Relaxed surfaces of Zn3AsI3 (Pmm2)

Miller indices refer to the conventional cell with roughly a = 4.2 Å, b = 8.4 Å, c = 6.1 Å. A slab's termination, or an adsorbate's site, needn't be the most stable one. Unless it was free, the lattice is the bulk crystal's, which may come from another functional.

A (010) slab (4 As, 12 I and 12 Zn atoms), relaxed in r2SCAN+rVV10:
28
Lattice="6.0314 0 0 0 8.3809 0 0 0 31.0505" pbc="T T F"
I 4.605 2.095 6.942
I 1.675 4.207 9.11
I 1.675 8.365 9.11
Zn 3.662 2.095 9.23
Zn 3.035 6.286 9.927
Zn 5.954 0.031 11.252
As 4.79 2.095 11.304
Zn 5.954 4.159 11.252
As 4.869 6.286 11.365
Zn 3.372 2.095 13.187
Zn 3.481 6.286 13.3
I 1.698 4.21 13.454
I 1.698 8.362 13.454
I 4.75 2.095 15.461
I 4.75 6.286 15.59
I 1.698 0.019 17.596
I 1.698 4.171 17.596
Zn 3.481 2.095 17.751
Zn 3.372 6.286 17.863
As 4.869 2.095 19.685
As 4.79 6.286 19.746
Zn 5.954 4.222 19.798
Zn 5.954 8.349 19.798
Zn 3.035 2.095 21.123
Zn 3.662 6.286 21.821
I 1.675 0.016 21.941
I 1.675 4.174 21.941
I 4.605 6.286 24.109

A (010) slab (2 As, 6 I and 6 Zn atoms), relaxed in r2SCAN+rVV10 with the first 6 atoms held:
14
Lattice="4.1905 0 0 0 6.0314 0 0 0 29.0068" pbc="T T F"
I 0 1.676 11.438
I 2.095 4.721 13.482
I 0 1.676 15.525
Zn 2.095 3.397 15.773
As 2.095 4.805 17.674
Zn 0 5.932 17.674
I 0 1.58 6.942
Zn 2.095 2.947 7.831
As 2.095 4.774 9.269
Zn 0 5.862 9.458
Zn 2.095 3.456 11.285
Zn 2.095 3.429 19.644
I 0 1.654 19.752
I 2.095 4.573 21.889

A (100) slab (4 As, 12 I and 12 Zn atoms), relaxed in r2SCAN+rVV10 with the first 14 atoms held:
28
Lattice="6.0314 0 0 0 8.3852 0 0 0 28.9466" pbc="T T F"
As 4.805 0 11.33
Zn 3.397 1.902 11.33
I 4.721 4.193 11.33
Zn 3.397 6.484 11.33
Zn 5.932 0 13.426
I 1.676 2.149 13.426
I 1.676 6.236 13.426
As 4.805 0 15.521
Zn 3.397 1.902 15.521
I 4.721 4.193 15.521
Zn 3.397 6.484 15.521
Zn 5.932 0 17.616
I 1.676 2.149 17.616
I 1.676 6.236 17.616
I 4.258 4.193 6.577
As 5.054 0 6.868
Zn 3.694 1.783 7.549
Zn 3.694 6.602 7.549
Zn 5.752 0 9.142
I 1.683 2.158 9.249
I 1.683 6.227 9.249
As 4.7 0 19.661
Zn 3.377 1.971 19.775
I 4.77 4.193 19.806
Zn 3.377 6.414 19.775
Zn 0.457 0 21.152
I 1.75 2.113 21.886
I 1.75 6.272 21.886

A (122) slab (5 As, 15 I and 15 Zn atoms), relaxed in r2SCAN+rVV10 with the first 7 atoms held:
35
Lattice="10.3256 0 0 -3.523 9.7097 0 0 0 23.1709" pbc="T T F"
Zn -0.058 7.282 11.368
I 0.979 4.7 11.529
I 4.458 2.306 11.576
As -2.417 7.126 11.635
Zn -3.239 9.345 11.607
I 4.38 9.646 11.582
Zn 3.685 4.826 11.803
I 0.957 5.008 6.669
As 4.202 9.427 6.987
I 4.371 2.346 7.3
I -2.533 7.228 7.339
Zn 6.895 1.745 7.812
Zn 0.201 6.991 7.911
Zn 6.328 9.425 7.885
Zn 3.347 8.493 9.004
I 7.984 3.59 9.313
Zn 3.736 0.91 9.401
I 4.362 5.888 9.383
I 0.976 1.239 9.478
As 1.025 8.401 9.584
Zn 7.02 6.025 9.728
I 7.955 3.52 13.508
Zn 6.898 6.183 13.586
Zn 3.642 8.078 13.639
I 1.078 1.026 13.701
As 4.526 5.902 13.737
I 0.955 8.402 13.772
Zn 0.453 3.561 14.049
Zn 6.757 2.013 15.185
Zn 3.148 4.764 15.264
Zn 0.078 6.401 15.37
I 4.387 9.549 15.811
I -2.395 7.092 15.874
I 4.55 2.501 16.239
As 1.016 4.433 16.178

A (011) slab (3 As, 9 I and 9 Zn atoms), relaxed in r2SCAN+rVV10 with the first 7 atoms held:
21
Lattice="4.1905 0 0 0 10.3291 0 0 0 27.6904" pbc="T T F"
I 2.095 6.16 12.036
Zn 2.095 3.528 12.3
I 0 9.563 13.267
Zn 2.095 0.44 14.521
As 2.095 2.806 14.553
Zn 0 3.464 15.468
I 0 6.245 15.654
I 2.095 2.184 6.217
Zn 2.095 0.456 7.88
I 0 6.09 8.225
Zn 2.095 7.092 9.492
As 2.095 9.492 9.775
Zn 0 10.264 10.63
I 0 2.713 10.73
I 2.095 9.718 16.935
Zn 2.095 7.1 17.222
I 0 2.656 18.232
Zn 2.095 4.205 18.799
As 2.095 6.397 19.506
Zn 0 7.452 19.996
I 0 9.779 20.825
